Relaxed structures: P-3m1 ZrTe2(0001) on P-3m1 La2O3(0001)

1 cell of ZrTe2(0001) on 1 of La2O3(0001), with [1-210] along [11-20]; the film is strained by −1.6% and −1.6% in the plane and +1.4% along its normal. The learned potential PET-MAD placed the film on the substrate, for up to three pairs of terminations. DFT then relaxed up to 6 Å on each side of the interface, with the rest of the substrate held and the rest of the film rigid, and the same atoms of each slab alone.

The strained slab of P-3m1 ZrTe2(0001) alone (4 Te and 2 Zr atoms), relaxed in r2SCAN+rVV10:
6
Lattice="3.9241 0 0 -1.9621 3.3984 0 0 0 24" pbc="T T F"
Te 3.907 0.007 6.771
Zr -0.02 2.262 8.572
Te 1.943 1.144 10.365
Te 3.909 0.016 13.636
Zr -0.007 2.273 15.43
Te 1.95 1.151 17.229
